Relaxed structures from a DFT study of N on O's site next to a vacancy of O in ZrO2 (P21/c)

They can include metastable forms and reference structures, such as a clean host or a free molecule. Learned potentials proposed many of the starting structures, and made any amorphous part.

A periodic cell (NO94Zr48, charge +1), relaxed in r2SCAN:
143
Lattice="-4.2817 -10.4501 -5.2588 4.2817 -10.4501 5.2588 -11.1779 5.2251 5.2588" pbc="T T T"
Zr -3.372 -10.244 -3.728
O -4.966 -9.112 -2.739
O -4.496 -11.785 -2.52
O -4.481 -6.574 -2.506
O -2.581 -14.748 -1.881
O -7.811 -9.574 -1.796
O -2.633 -9.587 -1.824
O -2.646 -4.365 -1.809
Zr -6.085 -10.652 -1.521
Zr -6.062 -5.447 -1.517
Zr -3.805 -13.263 -1.125
Zr -3.838 -8.076 -1.103
Zr -9.05 -8.009 -1.08
O -2.091 -17.404 -0.819
O -7.253 -12.197 -0.8
O -2.078 -12.173 -0.819
O -2.103 -6.989 -0.817
O -7.292 -6.937 -0.808
O -0.242 -19.649 -0.109
O -5.37 -14.399 -0.14
O -0.24 -14.423 -0.1
O -10.579 -9.244 -0.07
O -5.413 -9.176 -0.111
O -0.232 -9.182 -0.129
O -5.397 -3.955 -0.107
O -0.278 -3.988 -0.136
O -10.503 -3.868 -0.14
N -10.4 -6.525 -0.013
O -4.91 -11.71 0.104
O -4.933 -6.5 0.116
O -3.039 -13.937 0.775
O -8.261 -8.695 0.829
O -3.057 -8.73 0.795
O -13.376 -3.476 0.835
O -8.202 -3.504 0.808
O -3.066 -3.494 0.817
Zr -1.329 -18.084 1.107
Zr -6.472 -12.832 1.078
Zr -1.329 -12.832 1.107
Zr -6.518 -7.616 1.103
Zr -1.331 -7.618 1.098
Zr -11.632 -2.391 1.09
Zr -6.49 -2.388 1.124
Zr -1.366 -2.377 1.121
Zr -11.59 -7.683 1.235
Zr -4.199 -15.461 1.483
Zr 0.879 -15.464 1.536
Zr -9.384 -10.261 1.531
Zr -4.247 -10.221 1.526
Zr 0.906 -10.228 1.522
Zr -9.455 -5.031 1.47
Zr -4.262 -5.01 1.529
Zr 0.931 -4.999 1.511
Zr -4.262 0.24 1.549
O -2.492 -16.54 1.799
O -7.659 -11.334 1.806
O -2.527 -11.337 1.832
O -12.842 -6.135 1.783
O -7.72 -6.107 1.806
O -2.539 -6.127 1.825
O -7.7 -0.884 1.847
O -2.542 -0.87 1.82
O -5.792 -14.322 2.489
O -0.681 -14.321 2.524
O -5.83 -9.106 2.515
O -0.667 -9.092 2.512
O -10.993 -3.902 2.482
O -5.83 -3.882 2.524
O -0.651 -3.876 2.486
O -5.851 1.365 2.535
O -10.939 -9.138 2.568
O -5.292 -16.989 2.664
O -5.334 -11.792 2.736
O -5.377 -6.561 2.744
O -0.173 -6.546 2.723
O -10.506 -1.356 2.738
O -10.506 -11.819 2.757
O -0.188 -11.781 2.757
O -10.493 -6.583 2.774
O -5.366 -1.342 2.768
O -3.486 -14.777 3.418
O 1.658 -9.57 3.445
O -3.475 -9.532 3.418
O -8.671 -4.35 3.423
O -3.488 -4.331 3.426
O -8.624 1.015 3.404
O -8.636 -9.595 3.462
O -8.681 -14.939 3.56
Zr -6.79 -15.751 3.653
Zr -12.068 -10.686 3.743
Zr -6.907 -10.668 3.733
Zr -1.757 -10.651 3.736
Zr -12.078 -5.437 3.728
Zr -6.948 -5.434 3.723
Zr -1.765 -5.434 3.715
Zr -12.124 -0.279 3.711
Zr -6.932 -0.219 3.748
Zr -9.835 -2.839 4.142
Zr -10.039 2.299 4.116
Zr -9.827 -13.302 4.176
Zr 0.455 -13.284 4.162
Zr -4.632 -13.242 4.158
Zr -9.825 -8.077 4.187
Zr -4.687 -8.048 4.153
Zr 0.467 -8.047 4.152
Zr -4.697 -2.85 4.169
O -8.092 -12.225 4.415
O 2.206 -12.2 4.444
O -2.949 -12.143 4.478
O -8.111 -6.965 4.451
O -2.999 -6.882 4.508
O -8.129 -1.708 4.46
O -6.262 -9.16 5.144
O -1.111 -9.167 5.148
O -6.268 -3.962 5.15
O -0.627 -6.489 5.337
O -10.931 -11.74 5.377
O -5.776 -11.682 5.367
O -0.626 -11.712 5.393
O -10.934 -6.495 5.385
O -5.785 -6.49 5.392
O -10.943 -1.266 5.367
O -5.771 -1.306 5.391
O -10.918 3.927 5.36
O -9.067 1.817 5.921
O -3.905 -8.754 6.022
O -9.095 -8.716 6.089
O 1.215 -8.708 6.073
O -3.898 -3.571 6.109
O -9.083 -3.486 6.071
Zr -7.374 -7.617 6.348
Zr -2.2 -7.616 6.358
Zr -7.35 -2.407 6.366
Zr -5.11 -10.215 6.772
Zr -5.121 -5.05 6.816
O -8.561 -11.334 7.059
O -8.54 -6.087 7.069
O -8.527 -0.851 7.058
O -3.485 -6.287 7.292
O -6.745 -9.148 7.766
O -6.66 -3.909 7.778
O -6.241 -6.618 8.016
Zr -7.811 -5.441 8.995

A periodic cell (NO94Zr48, net moment 1 μB), relaxed in r2SCAN:
143
Lattice="-4.2817 -10.4501 -5.2588 4.2817 -10.4501 5.2588 -11.1779 5.2251 5.2588" pbc="T T T"
Zr -3.375 -10.236 -3.732
O -4.963 -9.107 -2.742
O -4.489 -11.79 -2.516
O -4.479 -6.57 -2.509
O -2.609 -14.776 -1.843
O -7.802 -9.583 -1.801
O -2.634 -9.583 -1.816
O -2.637 -4.354 -1.808
Zr -6.079 -10.658 -1.523
Zr -6.059 -5.448 -1.522
Zr -3.812 -13.271 -1.113
Zr -3.826 -8.067 -1.104
Zr -9.034 -8.009 -1.077
O -2.088 -17.41 -0.819
O -7.247 -12.2 -0.804
O -2.083 -12.181 -0.818
O -7.259 -6.957 -0.818
O -2.093 -6.972 -0.82
O -0.244 -19.637 -0.112
O -5.382 -14.405 -0.126
O -0.241 -14.412 -0.107
O -10.566 -9.233 -0.09
O -5.4 -9.18 -0.114
O -0.236 -9.181 -0.125
O -5.396 -3.958 -0.112
O -0.254 -3.965 -0.124
O -10.537 -3.881 -0.134
N -10.255 -6.502 0.034
O -4.914 -11.716 0.113
O -4.921 -6.497 0.116
O -3.055 -13.933 0.797
O -8.235 -8.71 0.825
O -3.059 -8.72 0.804
O -13.382 -3.468 0.836
O -8.212 -3.503 0.803
O -3.066 -3.492 0.817
Zr -1.332 -18.074 1.105
Zr -6.482 -12.842 1.095
Zr -1.334 -12.837 1.106
Zr -6.507 -7.617 1.101
Zr -1.331 -7.616 1.097
Zr -11.636 -2.389 1.098
Zr -6.497 -2.395 1.113
Zr -1.349 -2.385 1.112
Zr -11.611 -7.644 1.16
Zr -4.229 -15.46 1.503
Zr 0.891 -15.457 1.533
Zr -9.397 -10.245 1.529
Zr -4.25 -10.225 1.524
Zr 0.903 -10.229 1.525
Zr -9.451 -5.039 1.473
Zr -4.259 -5.009 1.528
Zr 0.918 -4.996 1.515
Zr -4.256 0.233 1.547
O -2.505 -16.54 1.801
O -7.67 -11.336 1.813
O -2.525 -11.329 1.823
O -12.839 -6.112 1.793
O -7.697 -6.104 1.807
O -2.532 -6.114 1.818
O -7.691 -0.886 1.833
O -2.533 -0.874 1.817
O -5.821 -14.339 2.506
O -0.678 -14.324 2.52
O -10.959 -9.124 2.542
O -5.829 -9.108 2.513
O -0.671 -9.1 2.511
O -10.993 -3.893 2.494
O -5.83 -3.883 2.519
O -0.665 -3.879 2.501
O -5.843 1.356 2.526
O -5.312 -17.006 2.68
O -5.342 -11.797 2.74
O -5.363 -6.566 2.745
O -0.187 -6.562 2.732
O -10.501 -1.349 2.742
O -10.505 -11.809 2.752
O -0.194 -11.787 2.754
O -10.5 -6.574 2.772
O -5.357 -1.348 2.759
O -3.494 -14.788 3.426
O -3.487 -9.551 3.428
O 1.653 -9.574 3.446
O -8.665 -4.353 3.441
O -3.494 -4.343 3.434
O -8.619 0.959 3.42
O -8.684 -14.879 3.519
O -8.644 -9.585 3.454
Zr -6.842 -15.835 3.713
Zr -12.072 -10.675 3.737
Zr -6.917 -10.67 3.733
Zr -1.765 -10.661 3.736
Zr -12.077 -5.442 3.728
Zr -6.945 -5.439 3.725
Zr -1.766 -5.441 3.721
Zr -12.096 -0.242 3.723
Zr -6.922 -0.225 3.742
Zr -9.835 -2.842 4.143
Zr -9.92 2.351 4.146
Zr -9.832 -13.295 4.167
Zr -4.663 -13.266 4.157
Zr 0.458 -13.282 4.163
Zr -9.835 -8.067 4.17
Zr -4.69 -8.052 4.153
Zr 0.467 -8.053 4.153
Zr -4.694 -2.848 4.166
O -8.105 -12.201 4.432
O 2.195 -12.19 4.447
O -8.111 -6.967 4.448
O -2.957 -12.164 4.46
O -2.983 -6.918 4.478
O -8.122 -1.721 4.453
O -6.265 -9.167 5.141
O -1.11 -9.174 5.145
O -6.267 -3.962 5.148
O -0.629 -6.491 5.349
O -10.937 -11.724 5.378
O -5.779 -11.691 5.371
O -0.633 -11.716 5.388
O -10.938 -6.493 5.385
O -5.786 -6.493 5.387
O -10.94 -1.264 5.37
O -5.774 -1.298 5.386
O -10.934 3.948 5.372
O -3.917 -8.743 6.038
O -9.085 1.764 6.001
O -9.094 -8.711 6.084
O 1.215 -8.708 6.075
O -9.09 -3.485 6.074
O -3.914 -3.542 6.095
Zr -7.365 -7.618 6.359
Zr -2.203 -7.619 6.358
Zr -7.357 -2.4 6.366
Zr -5.115 -10.219 6.778
Zr -5.125 -5.032 6.812
O -8.55 -11.319 7.067
O -8.544 -6.094 7.073
O -8.538 -0.864 7.067
O -3.458 -6.222 7.203
O -6.713 -9.123 7.768
O -6.687 -3.894 7.774
O -6.23 -6.588 8.018
Zr -7.803 -5.444 8.997

A periodic cell (NO94Zr48, charge -1), relaxed in r2SCAN:
143
Lattice="-4.2817 -10.4501 -5.2588 4.2817 -10.4501 5.2588 -11.1779 5.2251 5.2588" pbc="T T T"
Zr -3.383 -10.236 -3.731
O -4.959 -9.104 -2.746
O -4.486 -11.793 -2.509
O -4.473 -6.571 -2.516
O -2.63 -14.798 -1.811
O -7.798 -9.586 -1.802
O -2.627 -9.568 -1.82
O -2.64 -4.356 -1.804
Zr -6.075 -10.66 -1.525
Zr -6.051 -5.449 -1.528
Zr -3.821 -13.278 -1.099
Zr -3.817 -8.06 -1.103
Zr -9.008 -7.994 -1.074
O -2.079 -17.42 -0.827
O -7.237 -12.2 -0.814
O -2.096 -12.178 -0.808
O -12.456 -6.954 -0.833
O -7.215 -6.981 -0.833
O -2.084 -6.967 -0.824
O -0.241 -19.633 -0.116
O -5.398 -14.41 -0.1
O -0.245 -14.404 -0.116
O -10.553 -9.2 -0.111
O -5.385 -9.186 -0.115
O -0.233 -9.179 -0.142
O -5.396 -3.962 -0.115
O -0.265 -3.957 -0.111
O -4.916 -11.721 0.12
O -4.9 -6.494 0.117
N -10.097 -6.425 0.072
O -3.067 -13.932 0.814
O -8.216 -8.705 0.829
O -3.058 -8.715 0.813
O -13.364 -3.497 0.81
O -8.234 -3.49 0.801
O -3.073 -3.481 0.826
Zr -1.333 -18.067 1.098
Zr -6.49 -12.842 1.111
Zr -1.338 -12.84 1.106
Zr -11.612 -7.578 1.068
Zr -6.485 -7.618 1.103
Zr -1.329 -7.614 1.095
Zr -11.647 -2.39 1.111
Zr -6.507 -2.393 1.098
Zr -1.34 -2.392 1.108
Zr -4.251 -15.459 1.528
Zr 0.897 -15.451 1.526
Zr -9.408 -10.222 1.523
Zr -4.252 -10.233 1.528
Zr 0.901 -10.227 1.52
Zr -9.409 -5.037 1.486
Zr -4.256 -5.007 1.53
Zr 0.909 -4.995 1.52
Zr -4.255 0.231 1.545
O -2.51 -16.537 1.795
O -7.677 -11.323 1.809
O -2.525 -11.328 1.82
O -12.853 -6.113 1.828
O -7.627 -6.086 1.807
O -2.514 -6.093 1.804
O -7.685 -0.882 1.819
O -2.525 -0.868 1.811
O -10.978 -3.892 2.446
O -0.676 -14.327 2.514
O -10.973 -9.104 2.513
O -5.827 -9.105 2.515
O -0.673 -9.105 2.502
O -5.826 -3.88 2.518
O -0.676 -3.879 2.521
O -5.845 1.353 2.519
O -5.833 -14.326 2.559
O -5.328 -17.022 2.685
O -10.5 -11.799 2.743
O -5.353 -11.786 2.739
O -0.197 -11.793 2.75
O -0.193 -6.573 2.739
O -10.507 -1.348 2.748
O -5.355 -1.345 2.749
O -10.511 -6.573 2.769
O -5.326 -6.573 2.75
O -3.487 -14.804 3.433
O -3.5 -9.576 3.442
O 1.647 -9.584 3.448
O -8.662 0.863 3.437
O -8.66 -14.802 3.453
O -8.656 -9.586 3.453
O -8.647 -4.355 3.483
O -3.501 -4.357 3.452
Zr -6.888 -15.919 3.741
Zr -12.073 -10.665 3.726
Zr -6.927 -10.681 3.731
Zr -1.772 -10.675 3.741
Zr -12.079 -5.454 3.721
Zr -6.927 -5.445 3.732
Zr -1.767 -5.448 3.728
Zr -12.08 -0.216 3.735
Zr -6.922 -0.216 3.735
Zr -9.837 -13.295 4.15
Zr 0.468 -8.056 4.15
Zr -9.825 -2.842 4.14
Zr -4.696 -13.302 4.153
Zr 0.459 -13.28 4.163
Zr -9.845 -8.061 4.15
Zr -4.69 -8.062 4.155
Zr -4.691 -2.835 4.159
Zr -9.844 2.386 4.16
O -8.107 -12.2 4.437
O 2.191 -12.193 4.44
O -8.105 -6.978 4.434
O -2.95 -6.976 4.427
O -8.109 -1.737 4.448
O -2.95 -12.172 4.461
O -6.267 -9.196 5.143
O -1.107 -9.182 5.141
O -6.259 -3.96 5.149
O -10.935 -11.714 5.374
O -5.786 -11.744 5.374
O -0.623 -11.719 5.385
O -10.944 -6.493 5.381
O -5.785 -6.501 5.377
O -0.623 -6.49 5.353
O -10.935 -1.262 5.371
O -5.78 -1.274 5.377
O -10.953 3.957 5.378
O -9.1 -8.703 6.081
O -3.938 -8.722 6.069
O 1.215 -8.704 6.076
O -9.101 -3.473 6.087
O -3.936 -3.486 6.082
O -9.097 1.722 6.055
Zr -2.205 -7.619 6.349
Zr -7.363 -7.619 6.36
Zr -7.358 -2.394 6.365
Zr -5.127 -10.237 6.784
Zr -5.112 -5.012 6.798
O -3.395 -6.11 7.046
O -8.545 -11.303 7.064
O -8.552 -6.097 7.065
O -8.543 -0.872 7.073
O -6.707 -9.111 7.768
O -6.708 -3.884 7.774
O -6.237 -6.572 8
Zr -7.799 -5.448 8.99
